Relaxed crystal structures

LaRh3Be (Pm-3m), relaxed in r2SCAN:
{"group": "Pm-3m", "cell": {"a": 4.313}, "sites": [["La", "1a", 0, 0, 0], ["Rh", "3c", 0, 0.5, 0.5], ["Be", "1b", 0.5, 0.5, 0.5]]}
